Relaxed structures from a DFT study of these cases:
- an O vacancy with added H near the interface of amorphous Al2O3 on bixbyite In2O3(001)
- an O vacancy near the interface of amorphous Al2O3 on bixbyite In2O3(001)

They can include metastable forms and reference structures, such as a clean host or a free molecule. Learned potentials proposed many of the starting structures, and made any amorphous part.

A periodic cell (Al44HIn48O137, charge +3), relaxed in r2SCAN:
230
Lattice="10.1571 0 0 0 10.1571 0 0 0 26.5713" pbc="T T T"
O 8.85 6.317 0.016
O 6.549 4.065 0.076
O 2.014 4.478 0.324
O 3.912 9.46 0.314
In 2.707 7.771 0.955
In 7.911 2.696 1.113
In 0.118 4.934 1.117
In 0.244 9.838 1.075
In 5.312 0.567 1.236
In 7.642 7.746 1.163
In 2.732 2.742 1.256
In 5.386 5.425 1.296
O 9.334 1.244 2.089
O 1.219 6.44 2.135
O 6.33 9.096 2.121
O 4.227 4.017 2.221
O 4.024 6.787 2.343
O 1.742 9.165 2.403
O 3.683 1.314 2.541
O 8.744 4.134 2.482
O 6.813 6.35 2.539
O 9.095 8.671 2.474
O 6.516 1.75 2.608
O 1.382 3.622 2.691
In 7.831 0.131 3.316
In 2.661 5.248 3.309
In 0.483 7.759 3.646
In 9.97 2.683 3.685
In 5.508 7.784 3.661
In 4.926 2.672 3.762
In 2.648 0.165 3.99
In 7.788 5.235 4.063
O 1.331 1.709 4.837
O 6.426 3.705 4.821
O 9.088 6.831 4.807
O 3.985 8.739 4.762
O 6.769 9.219 4.848
O 8.724 1.288 4.865
O 3.644 4.151 4.895
O 1.716 6.361 4.885
O 6.294 6.463 5.233
O 1.222 9.126 5.202
O 4.068 1.358 5.277
O 9.192 4.047 5.263
In 0.122 0.51 6.208
In 2.651 2.733 6.205
In 7.75 2.72 6.208
In 5.182 4.938 6.213
In 0.125 5.615 6.212
In 2.635 7.803 6.203
In 7.717 7.803 6.191
In 5.191 9.983 6.188
O 6.293 1.392 7.156
O 1.226 4.078 7.205
O 4.06 6.475 7.203
O 9.14 9.146 7.171
O 6.753 4.153 7.547
O 1.661 1.321 7.591
O 9.066 1.754 7.64
O 8.683 6.391 7.562
O 6.359 8.773 7.624
O 3.581 9.248 7.553
O 3.97 3.709 7.658
O 1.289 6.861 7.659
In 7.697 0.199 8.351
In 2.632 5.284 8.395
In 0.44 2.74 8.733
In 5.519 2.74 8.712
In 9.878 7.816 8.739
In 4.782 7.852 8.734
In 2.604 0.211 9.098
In 7.687 5.292 9.067
O 6.306 6.864 9.848
O 6.73 1.319 9.909
O 3.948 1.808 9.897
O 9.056 3.711 9.858
O 1.22 8.81 9.924
O 8.63 9.259 9.918
O 1.655 4.191 9.978
O 3.532 6.433 9.971
O 6.283 4.112 10.294
O 3.98 9.21 10.349
O 1.177 1.421 10.394
O 9.082 6.494 10.359
In 7.706 2.742 11.209
In 0.08 4.941 11.238
In 5.115 5.63 11.227
In 7.585 7.869 11.219
In 5.137 0.631 11.257
In 2.639 2.781 11.291
In 2.56 7.861 11.278
In 10.147 10.049 11.264
O 6.157 9.22 12.214
O 4.048 4.126 12.254
O 9.06 1.377 12.395
O 1.116 6.459 12.374
O 6.341 1.939 12.603
O 8.737 4.126 12.613
O 6.609 6.414 12.637
O 8.891 8.832 12.615
O 3.856 6.939 12.703
O 3.6 1.43 12.787
O 1.321 3.704 12.764
O 1.514 9.205 12.752
In 7.492 0.219 13.492
In 2.62 5.344 13.454
In 0.118 7.77 13.675
In 9.989 2.685 13.767
In 5.341 7.878 13.786
In 4.84 2.854 13.9
In 7.671 5.212 13.977
In 2.617 0.174 14.098
O 6.88 8.89 14.824
O 3.73 4.435 14.942
O 8.817 6.713 14.879
O 4.117 9.205 14.936
O 1.086 1.359 14.991
O 5.978 1.343 15.109
O 6.497 3.8 15.079
O 8.621 0.979 15.299
O 8.979 3.586 15.423
O 1.915 6.355 15.398
O 6.105 6.432 15.526
O 0.349 8.792 15.577
Al 7.418 2.278 15.717
Al 7.487 7.587 15.738
Al 4.888 0.266 15.997
Al 10.114 0.32 15.965
O 3.47 1.368 16.137
O 1.439 3.786 16.324
Al 5.971 4.903 16.404
Al 2.826 5.007 16.395
Al 0.972 7.376 16.48
Al 1.939 2.062 16.624
Al 9.939 4.421 16.651
O 4.598 4.231 17.281
O 10.048 6.106 17.309
O 7.541 5.018 17.388
O 7.549 7.935 17.439
O 0.745 0.91 17.468
O 7.156 2.202 17.477
O 5.645 9.924 17.493
O 2.545 5.73 18.01
O 1.399 8.035 18.015
O 9.613 3.618 18.226
Al 7.847 3.533 18.41
Al 8.06 6.53 18.376
O 2.329 2.657 18.47
Al 6.484 0.9 18.633
Al 4.07 3.218 18.62
Al 5.931 8.329 18.555
O 4.161 7.899 18.779
Al 0.892 6.436 18.935
Al 1.303 0.88 19.222
Al 0.898 3.517 19.282
O 6.5 6.676 19.283
Al 2.518 8.665 19.264
Al 3.658 6.251 19.4
O 2.988 0.24 19.465
O 5.088 1.928 19.453
O 6.843 4.039 19.709
O 9.27 6.909 19.662
H 0.052 8.987 19.702
O 6.535 9.546 19.713
O 3.952 4.474 19.837
O 7.708 1.517 19.922
O 0.828 9.485 19.978
O 1.015 5.014 20.07
O 0.445 2.101 20.22
O 2.185 7.1 20.219
Al 6.161 5.507 20.648
Al 4.188 0.824 20.724
Al 6.579 2.66 20.864
O 4.619 6.473 21.058
Al 7.516 10.114 21.119
Al 8.676 6.881 21.402
Al 3.892 3.933 21.52
O 3.325 2.222 21.625
Al 9.361 2.24 21.57
O 5.934 1.02 21.747
Al 1.648 6.054 21.675
O 5.588 3.96 21.815
O 7.444 5.727 21.817
O 3.823 9.46 21.764
O 7.731 8.416 21.866
O 9.03 0.533 22.023
O 7.869 3.012 22.017
O 10.101 6.183 22.197
Al 4.101 7.698 22.227
O 2.506 4.553 22.345
O 0.192 3.363 22.538
Al 1.849 2.776 22.806
O 2.504 7.233 22.814
O 1.454 0.933 22.873
Al 2.954 0.032 23.137
Al 7.048 4.213 23.135
Al 10.13 0.03 23.362
Al 9.995 4.912 23.484
Al 6.941 8.216 23.488
Al 5.813 1.134 23.556
O 5.231 7.701 23.586
O 0.141 8.534 23.923
O 4.151 0.927 24.068
O 6.238 2.709 24.139
O 6.939 9.964 24.065
O 8.486 4.598 24.248
O 6.189 5.369 24.183
O 8.014 7.3 24.485
Al 1.824 7.675 24.52
O 1.743 3.141 24.569
O 0.976 5.803 24.562
O 2.562 9.328 24.572
O 9.534 1.04 24.758
Al 4.879 6.323 24.919
O 4.143 4.548 25.21
Al 2.386 4.865 25.256
Al 7.996 0.347 25.422
Al 7.521 5.713 25.36
Al 9.502 7.755 25.42
O 3.181 6.777 25.477
Al 0.526 2.239 25.554
Al 5.324 3.263 25.561
Al 3.269 0.45 25.718
O 6.057 6.708 26.314
O 0.944 8.063 26.284
O 8.671 9.135 26.325
O 4.27 1.999 26.404
O 1.643 1.147 26.492
O 6.979 1.194 26.507
O 9.656 3.207 26.555

A periodic cell (Al44HIn48O137, charge +3), relaxed in HSE06:
230
Lattice="10.1571 0 0 0 10.1571 0 0 0 26.5713" pbc="T T T"
O 9.645 3.23 0.005
O 6.488 4.007 0.168
O 2.011 4.477 0.324
O 3.908 9.483 0.352
In 2.711 7.801 0.983
In 7.905 2.696 1.131
In 0.126 4.938 1.133
In 0.241 9.862 1.099
In 7.655 7.765 1.171
In 5.319 0.575 1.256
In 2.747 2.763 1.28
In 5.4 5.433 1.304
O 9.331 1.256 2.11
O 6.34 9.1 2.133
O 1.22 6.444 2.151
O 4.22 4.045 2.252
O 4.032 6.797 2.339
O 1.733 9.181 2.423
O 8.752 4.142 2.493
O 6.822 6.364 2.542
O 9.099 8.685 2.485
O 3.685 1.33 2.562
O 6.513 1.741 2.632
O 1.385 3.632 2.702
In 7.831 0.138 3.334
In 2.664 5.255 3.323
In 9.977 2.691 3.698
In 0.483 7.764 3.657
In 5.518 7.789 3.668
In 4.925 2.682 3.775
In 2.656 0.171 4.006
In 7.79 5.239 4.069
O 1.335 1.71 4.85
O 6.429 3.708 4.831
O 9.094 6.828 4.817
O 3.994 8.741 4.771
O 8.734 1.292 4.875
O 3.646 4.152 4.915
O 1.718 6.367 4.891
O 6.774 9.216 4.86
O 6.298 6.461 5.237
O 1.232 9.127 5.211
O 4.074 1.358 5.289
O 9.189 4.051 5.271
In 0.126 0.508 6.215
In 2.656 2.73 6.218
In 7.753 2.718 6.214
In 5.186 4.937 6.222
In 0.129 5.613 6.217
In 2.64 7.801 6.208
In 7.721 7.8 6.199
In 5.197 9.981 6.197
O 6.304 1.386 7.165
O 1.229 4.074 7.213
O 4.058 6.468 7.21
O 9.144 9.143 7.178
O 1.664 1.315 7.601
O 9.071 1.748 7.643
O 6.752 4.145 7.554
O 8.686 6.387 7.569
O 6.361 8.772 7.628
O 3.587 9.236 7.562
O 3.975 3.706 7.669
O 1.29 6.853 7.659
In 7.704 0.193 8.356
In 2.632 5.277 8.399
In 0.442 2.731 8.737
In 5.522 2.732 8.716
In 4.787 7.842 8.735
In 9.882 7.808 8.74
In 2.606 0.199 9.103
In 7.694 5.277 9.069
O 6.309 6.848 9.848
O 6.729 1.311 9.91
O 3.952 1.791 9.905
O 9.056 3.694 9.869
O 1.224 8.793 9.934
O 8.638 9.245 9.919
O 1.652 4.177 9.979
O 3.538 6.424 9.971
O 6.291 4.098 10.296
O 1.182 1.401 10.39
O 9.085 6.474 10.355
O 3.978 9.199 10.351
In 7.704 2.723 11.216
In 0.076 4.922 11.242
In 5.114 5.61 11.219
In 7.595 7.847 11.21
In 5.139 0.616 11.254
In 2.634 2.764 11.288
In 2.566 7.849 11.283
In 10.155 10.032 11.269
O 4.046 4.109 12.246
O 6.167 9.202 12.197
O 9.063 1.359 12.394
O 1.12 6.437 12.378
O 6.343 1.902 12.609
O 8.726 4.11 12.62
O 6.598 6.396 12.63
O 8.904 8.802 12.607
O 1.304 3.684 12.747
O 3.853 6.912 12.701
O 3.59 1.415 12.789
O 1.519 9.186 12.768
In 2.615 5.318 13.444
In 7.499 0.18 13.476
In 0.128 7.747 13.676
In 9.982 2.676 13.768
In 5.34 7.868 13.757
In 4.83 2.828 13.889
In 7.641 5.185 13.97
In 2.611 0.174 14.114
O 6.883 8.834 14.802
O 3.659 4.362 14.93
O 8.829 6.663 14.852
O 4.112 9.171 14.906
O 1.047 1.326 14.982
O 5.918 1.319 15.125
O 6.483 3.759 15.07
O 8.564 0.919 15.273
O 8.953 3.503 15.439
O 1.907 6.354 15.416
O 6.151 6.355 15.535
O 0.316 8.752 15.594
Al 7.385 2.228 15.718
Al 7.505 7.533 15.709
Al 10.067 0.29 15.926
Al 4.857 0.214 16.003
O 3.389 1.249 16.159
O 1.384 3.76 16.32
Al 6.012 4.84 16.434
Al 2.782 4.973 16.382
Al 0.939 7.341 16.506
Al 1.901 2.029 16.678
Al 9.875 4.345 16.693
O 4.591 4.229 17.267
O 10.04 6.051 17.323
O 7.578 4.883 17.422
O 7.598 7.833 17.418
O 0.631 0.894 17.451
O 7.117 2.119 17.476
O 5.627 9.832 17.485
O 2.546 5.782 17.985
O 1.294 8.077 18.074
O 9.608 3.552 18.284
Al 8.093 6.404 18.348
O 2.344 2.698 18.401
Al 7.844 3.359 18.503
Al 6.045 8.265 18.515
Al 6.418 0.84 18.646
Al 4.058 3.184 18.583
O 4.241 7.841 18.718
Al 0.904 6.355 18.949
Al 2.66 8.546 19.099
Al 0.805 0.598 19.225
O 4.892 1.74 19.312
Al 0.938 3.415 19.298
O 6.536 6.6 19.261
H 9.652 8.733 19.265
Al 3.691 6.193 19.383
O 2.472 0.048 19.611
O 9.297 6.799 19.639
O 6.72 9.481 19.637
O 6.761 3.942 19.722
O 9.625 9.618 19.66
O 3.985 4.444 19.815
O 7.677 1.55 19.9
O 1.099 4.941 20.061
O 0.37 2.019 20.218
O 2.2 7.11 20.184
Al 6.167 5.455 20.646
Al 8.112 9.9 20.728
Al 4.053 0.897 20.762
Al 6.572 2.614 20.955
O 4.622 6.476 21.022
Al 8.729 6.799 21.379
Al 3.89 3.96 21.516
O 3.193 2.301 21.569
Al 9.372 2.256 21.634
O 5.654 1.234 21.715
Al 1.71 6.071 21.69
O 5.58 4.005 21.849
O 7.477 5.68 21.788
O 7.918 8.375 21.791
O 3.807 9.493 21.752
O 9.125 0.545 22.045
O 7.866 2.985 22.078
O 0.006 6.168 22.184
Al 4.136 7.726 22.197
O 2.546 4.602 22.39
O 0.221 3.39 22.527
Al 1.863 2.796 22.826
O 2.542 7.277 22.801
O 1.495 0.947 22.933
Al 2.981 0.019 23.178
Al 7.057 4.225 23.163
Al 0.015 0.063 23.42
Al 7.013 8.299 23.384
Al 5.793 1.186 23.494
Al 10.055 4.93 23.501
O 5.307 7.734 23.512
O 0.195 8.564 23.947
O 6.958 10.029 23.994
O 4.15 0.956 24.09
O 6.242 2.732 24.165
O 8.523 4.661 24.238
O 6.228 5.407 24.189
O 8.045 7.395 24.45
Al 1.857 7.682 24.535
O 1.721 3.187 24.577
O 1.023 5.843 24.564
O 2.606 9.324 24.61
O 9.536 1.078 24.776
Al 4.916 6.342 24.921
O 4.173 4.564 25.224
Al 2.42 4.892 25.271
Al 7.572 5.834 25.3
Al 7.978 0.377 25.401
Al 9.53 7.817 25.431
O 3.222 6.792 25.476
Al 0.53 2.273 25.584
Al 5.324 3.252 25.594
Al 3.276 0.471 25.746
O 6.097 6.714 26.314
O 0.967 8.089 26.309
O 8.683 9.181 26.328
O 4.256 2.002 26.43
O 1.64 1.171 26.508
O 6.975 1.19 26.522
O 8.868 6.374 26.564

A periodic cell (Al44HIn48O137, charge +2, net moment 1 μB), relaxed in HSE06:
230
Lattice="10.1571 0 0 0 10.1571 0 0 0 26.5713" pbc="T T T"
O 6.627 4.108 0.077
O 2.084 4.492 0.166
O 3.888 9.382 0.352
In 0.186 4.932 1.046
In 2.626 7.781 1.046
In 0.205 9.827 1.074
In 7.949 2.705 1.154
In 2.759 2.776 1.216
In 5.342 5.436 1.245
In 7.647 7.738 1.197
In 5.278 0.52 1.298
O 9.323 1.24 2.079
O 1.216 6.425 2.138
O 6.337 9.085 2.139
O 4.253 4.007 2.203
O 4.004 6.772 2.333
O 1.701 9.18 2.426
O 8.8 4.146 2.48
O 6.785 6.323 2.518
O 9.095 8.667 2.483
O 3.675 1.322 2.556
O 6.524 1.728 2.595
O 1.404 3.638 2.619
In 2.679 5.231 3.333
In 7.843 0.132 3.35
In 10.015 2.696 3.692
In 0.488 7.755 3.681
In 5.532 7.755 3.691
In 4.944 2.671 3.772
In 2.674 0.163 4.019
In 7.812 5.222 4.061
O 1.37 1.721 4.83
O 6.465 3.68 4.82
O 9.112 6.81 4.805
O 4.014 8.727 4.752
O 8.773 1.29 4.855
O 3.682 4.134 4.89
O 1.74 6.361 4.873
O 6.799 9.193 4.854
O 6.338 6.438 5.229
O 1.265 9.121 5.211
O 4.115 1.34 5.277
O 9.227 4.041 5.255
In 0.167 0.507 6.231
In 2.705 2.714 6.236
In 7.795 2.707 6.236
In 5.236 4.91 6.242
In 0.166 5.593 6.236
In 2.685 7.784 6.225
In 7.764 7.786 6.22
In 5.24 9.974 6.22
O 6.356 1.372 7.177
O 1.288 4.061 7.205
O 4.111 6.45 7.197
O 9.189 9.133 7.171
O 3.652 9.217 7.545
O 1.728 1.296 7.578
O 9.131 1.737 7.635
O 6.81 4.137 7.554
O 8.74 6.374 7.557
O 1.343 6.829 7.644
O 6.417 8.759 7.625
O 4.041 3.681 7.662
In 7.761 0.18 8.401
In 2.696 5.26 8.432
In 0.508 2.72 8.76
In 5.584 2.722 8.769
In 4.867 7.814 8.759
In 9.953 7.801 8.758
In 2.687 0.189 9.105
In 7.773 5.264 9.093
O 6.796 1.307 9.934
O 4.023 1.764 9.931
O 9.125 3.688 9.858
O 6.413 6.842 9.857
O 1.324 8.786 9.885
O 8.726 9.227 9.928
O 1.72 4.15 9.979
O 3.636 6.409 9.962
O 1.265 1.387 10.349
O 6.373 4.087 10.303
O 9.187 6.457 10.333
O 4.084 9.184 10.322
In 5.199 0.581 11.315
In 2.681 2.711 11.341
In 7.792 2.727 11.261
In 0.155 4.906 11.279
In 5.244 5.622 11.274
In 7.726 7.814 11.271
In 2.667 7.851 11.284
In 0.115 10.025 11.287
O 4.123 4.075 12.182
O 6.293 9.182 12.204
O 9.181 1.392 12.343
O 1.224 6.463 12.34
O 6.422 1.858 12.645
O 8.782 4.132 12.615
O 9.073 8.799 12.639
O 6.774 6.392 12.655
O 4.008 6.911 12.672
O 1.669 9.222 12.669
O 1.374 3.683 12.761
O 3.629 1.363 12.86
In 7.682 0.178 13.427
In 2.714 5.314 13.384
In 4.919 2.811 13.849
In 0.373 7.788 13.776
In 5.474 7.851 13.821
In 9.997 2.754 13.9
In 7.946 5.309 14.109
In 2.57 0.104 14.265
O 3.964 4.47 14.815
O 8.956 6.97 14.895
O 6.914 9.005 14.853
O 4.155 9.094 14.982
O 8.658 1.282 15.112
O 1.061 1.415 15.062
O 6.725 3.714 15.086
O 5.778 1.355 15.248
O 9.393 4.202 15.35
O 2.046 6.292 15.261
O 6.349 6.408 15.44
O 1.061 8.899 15.458
Al 7.246 2.116 15.77
Al 7.676 7.792 15.804
Al 10.101 0.224 16.014
Al 4.796 0.172 16.09
O 3.341 1.172 16.275
Al 6.076 4.869 16.285
Al 3.072 4.989 16.279
O 1.663 3.87 16.405
H 8.961 9.304 16.503
Al 1.617 7.408 16.604
Al 1.916 2.082 16.734
Al 0.124 4.787 16.737
O 4.685 4.161 17.125
O 7.521 4.953 17.436
O 0.193 6.508 17.389
O 0.598 1.066 17.508
O 7.322 2.095 17.547
O 7.311 7.779 17.515
O 2.882 6.172 17.623
O 5.571 9.883 17.606
O 1.531 8.58 17.985
O 9.812 3.922 18.322
Al 8.034 3.503 18.399
O 2.482 2.78 18.469
Al 4.204 3.223 18.528
Al 7.728 6.388 18.46
Al 5.901 8.306 18.637
Al 6.539 0.823 18.71
Al 0.246 7.661 18.953
O 4.17 7.962 19.086
Al 0.737 0.617 19.226
Al 2.665 8.759 19.311
O 5.047 1.846 19.384
Al 1.113 3.52 19.375
Al 3.353 6.2 19.362
O 6.274 6.595 19.412
O 4.309 4.587 19.643
O 9.807 9.373 19.642
O 2.479 0.283 19.738
O 6.955 3.889 19.719
O 8.995 6.753 19.652
O 6.802 9.437 19.661
O 7.771 1.433 20.036
O 1.762 7.325 20.094
O 0.308 2.116 20.155
O 1.901 4.834 20.302
Al 5.969 5.241 20.53
Al 8.277 9.766 20.655
Al 3.914 1.037 20.759
Al 6.473 2.532 20.886
O 4.049 6.296 21.174
Al 3.636 4.254 21.407
Al 8.525 6.691 21.392
Al 9.212 2.219 21.516
O 3.063 2.48 21.504
O 5.507 1.207 21.718
Al 1.629 6.122 21.658
O 5.399 3.942 21.762
O 7.191 5.661 21.818
O 7.918 8.323 21.82
O 3.701 9.484 21.755
O 9.157 0.496 22.018
O 7.723 2.939 22.083
O 10.026 6.03 22.067
Al 3.94 7.737 22.195
O 0.109 3.332 22.502
Al 1.791 2.805 22.806
O 2.5 4.66 22.773
O 2.301 7.398 22.773
O 1.479 0.928 22.962
Al 6.844 4.189 23.082
Al 2.919 10.124 23.207
Al 10.138 0.053 23.412
O 5.238 7.772 23.439
Al 6.988 8.304 23.35
Al 5.721 1.145 23.452
Al 9.892 4.87 23.452
O 0.057 8.547 23.982
O 6.911 10.009 23.992
O 4.117 0.858 24.134
O 6.187 2.678 24.13
O 8.313 4.653 24.172
O 5.902 5.293 24.259
O 7.869 7.296 24.469
Al 1.708 7.645 24.516
O 1.663 3.105 24.573
O 0.811 5.821 24.564
O 2.529 9.261 24.644
O 9.497 1.044 24.796
Al 4.905 6.629 24.854
Al 2.377 4.839 24.994
O 3.171 6.632 25.215
Al 7.92 0.384 25.388
O 4.21 4.303 25.388
Al 7.414 5.677 25.381
Al 9.399 7.732 25.41
Al 0.511 2.213 25.575
Al 5.495 3.028 25.694
Al 3.246 0.39 25.758
O 5.991 6.768 26.302
O 0.899 8.012 26.312
O 8.589 9.158 26.321
O 6.898 1.323 26.436
O 1.629 1.123 26.516
O 4.276 1.899 26.48
O 9.657 3.222 26.553
O 8.776 6.323 26.568

A periodic cell (Al44In48O138), relaxed in r2SCAN:
230
Lattice="10.1571 0 0 0 10.1571 0 0 0 26.5713" pbc="T T T"
O 6.529 4.042 0.087
O 2.02 4.479 0.305
O 3.917 9.461 0.302
In 2.704 7.778 0.951
In 7.91 2.689 1.1
In 0.122 4.931 1.105
In 7.639 7.756 1.144
In 0.237 9.843 1.06
In 5.313 0.569 1.23
In 2.732 2.744 1.251
In 5.39 5.423 1.28
O 9.331 1.247 2.069
O 1.219 6.444 2.114
O 6.328 9.096 2.105
O 4.224 4.016 2.209
O 4.028 6.785 2.315
O 9.095 8.673 2.446
O 1.74 9.17 2.382
O 3.681 1.312 2.525
O 8.743 4.138 2.456
O 6.819 6.352 2.513
O 6.517 1.748 2.593
O 1.373 3.629 2.668
In 7.829 0.128 3.316
In 2.664 5.248 3.307
In 0.478 7.757 3.639
In 9.969 2.684 3.682
In 5.509 7.779 3.658
In 4.925 2.671 3.76
In 2.648 0.162 3.986
In 7.786 5.233 4.053
O 3.978 8.733 4.741
O 8.725 1.285 4.849
O 1.333 1.706 4.815
O 6.429 3.7 4.804
O 9.084 6.828 4.786
O 6.766 9.212 4.833
O 3.643 4.144 4.881
O 1.712 6.359 4.865
O 9.191 4.043 5.24
O 6.291 6.454 5.211
O 1.217 9.121 5.181
O 4.069 1.351 5.259
In 0.122 0.502 6.21
In 2.649 2.724 6.208
In 7.747 2.716 6.21
In 5.182 4.933 6.218
In 0.121 5.609 6.212
In 2.631 7.799 6.203
In 7.716 7.795 6.194
In 5.187 9.978 6.193
O 6.292 1.386 7.15
O 1.223 4.068 7.191
O 4.057 6.47 7.191
O 9.139 9.135 7.164
O 6.75 4.146 7.537
O 8.68 6.375 7.546
O 3.579 9.244 7.539
O 1.661 1.309 7.573
O 9.065 1.745 7.624
O 3.971 3.7 7.646
O 1.287 6.854 7.643
O 6.357 8.762 7.611
In 7.697 0.189 8.361
In 2.628 5.274 8.401
In 0.437 2.729 8.739
In 5.513 2.73 8.723
In 4.781 7.844 8.741
In 9.877 7.803 8.748
In 2.597 0.199 9.101
In 7.688 5.278 9.072
O 6.307 6.847 9.841
O 6.725 1.302 9.912
O 3.942 1.793 9.896
O 9.048 3.696 9.855
O 1.219 8.8 9.919
O 8.626 9.245 9.922
O 1.653 4.175 9.974
O 3.532 6.422 9.967
O 6.283 4.092 10.296
O 3.981 9.193 10.342
O 1.169 1.408 10.383
O 9.078 6.481 10.355
In 7.712 2.718 11.224
In 0.077 4.927 11.246
In 5.109 5.61 11.228
In 7.578 7.853 11.227
In 5.129 0.614 11.269
In 2.632 2.761 11.299
In 2.551 7.846 11.286
In 10.144 10.037 11.279
O 6.145 9.202 12.228
O 4.049 4.106 12.26
O 9.062 1.359 12.425
O 1.113 6.441 12.38
O 6.338 1.918 12.617
O 8.744 4.099 12.627
O 6.592 6.404 12.645
O 8.878 8.81 12.633
O 3.848 6.919 12.713
O 3.59 1.406 12.801
O 1.319 3.68 12.771
O 1.499 9.19 12.765
In 7.49 0.194 13.508
In 2.612 5.323 13.456
In 0.11 7.744 13.692
In 10.007 2.661 13.802
In 5.321 7.872 13.794
In 4.831 2.837 13.907
In 7.652 5.185 13.964
In 2.591 0.164 14.119
O 6.869 8.854 14.838
O 8.813 6.665 14.895
O 3.676 4.376 14.95
O 4.093 9.184 14.965
O 1.072 1.325 15.067
O 5.955 1.316 15.126
O 6.491 3.772 15.095
O 8.589 0.915 15.343
O 1.929 6.362 15.424
O 8.957 3.508 15.468
O 6.12 6.391 15.568
O 0.318 8.761 15.619
Al 7.412 2.245 15.728
Al 7.493 7.55 15.735
Al 4.865 0.246 16.019
Al 10.087 0.287 16.017
O 3.455 1.331 16.224
O 1.393 3.766 16.336
Al 6.027 4.865 16.443
Al 2.791 4.983 16.393
Al 0.969 7.36 16.512
Al 1.923 2.028 16.73
Al 9.89 4.365 16.705
O 4.616 4.269 17.286
O 10.06 6.072 17.323
O 7.589 4.912 17.436
O 7.578 7.862 17.442
O 0.686 0.875 17.541
O 7.113 2.159 17.477
O 5.642 9.862 17.496
O 2.553 5.765 17.999
O 1.364 8.07 18.06
O 9.621 3.562 18.299
O 2.371 2.746 18.422
Al 8.092 6.435 18.363
Al 7.855 3.381 18.519
Al 6.025 8.293 18.532
Al 6.432 0.875 18.637
Al 4.078 3.217 18.579
O 4.233 7.864 18.746
Al 0.889 6.394 18.962
Al 2.635 8.586 19.166
Al 0.844 0.511 19.346
O 4.962 1.826 19.336
Al 0.949 3.411 19.31
O 6.533 6.633 19.284
Al 3.693 6.21 19.374
O 2.694 0.155 19.533
O 9.446 9.617 19.569
O 6.765 3.984 19.727
O 9.284 6.687 19.659
O 6.646 9.525 19.68
O 3.993 4.464 19.83
O 7.688 1.598 19.874
O 1.112 4.942 20.083
O 2.231 7.087 20.201
O 0.405 2.018 20.252
O 0.504 9.231 20.402
Al 6.163 5.477 20.649
Al 4.041 0.874 20.688
Al 8.071 9.876 20.738
Al 6.535 2.616 20.918
O 4.636 6.483 21.039
Al 8.735 6.796 21.366
Al 3.877 3.947 21.514
O 3.194 2.282 21.562
Al 9.334 2.252 21.594
O 5.65 1.211 21.696
Al 1.687 6.043 21.662
O 3.792 9.467 21.744
O 7.462 5.692 21.814
O 7.892 8.356 21.796
O 5.563 3.999 21.853
O 7.84 2.999 22.044
O 9.032 0.563 22.057
O 10.149 6.149 22.199
Al 4.109 7.715 22.194
O 2.53 4.581 22.396
O 0.187 3.369 22.534
Al 1.841 2.778 22.79
O 2.523 7.238 22.805
O 1.468 0.934 22.909
Al 2.959 0.017 23.141
Al 7.039 4.224 23.13
Al 10.142 0.027 23.345
Al 6.992 8.258 23.377
Al 5.782 1.162 23.463
Al 10.023 4.909 23.494
O 5.277 7.718 23.524
O 0.164 8.537 23.916
O 6.93 9.993 23.985
O 4.136 0.942 24.063
O 6.237 2.707 24.139
O 8.496 4.622 24.238
O 6.201 5.385 24.177
O 8.017 7.343 24.442
Al 1.833 7.668 24.508
O 1.729 3.157 24.556
O 0.988 5.816 24.572
O 2.586 9.31 24.574
O 9.531 1.042 24.742
Al 4.896 6.342 24.895
O 4.157 4.548 25.2
Al 2.403 4.866 25.239
Al 7.538 5.768 25.316
Al 7.969 0.358 25.368
Al 9.505 7.78 25.399
Al 0.525 2.235 25.538
O 3.201 6.78 25.455
Al 5.326 3.249 25.557
Al 3.276 0.454 25.706
O 6.07 6.718 26.293
O 0.945 8.069 26.273
O 8.659 9.153 26.289
O 4.264 1.998 26.397
O 1.647 1.148 26.467
O 6.973 1.189 26.485
O 9.656 3.209 26.534
O 8.854 6.34 26.55
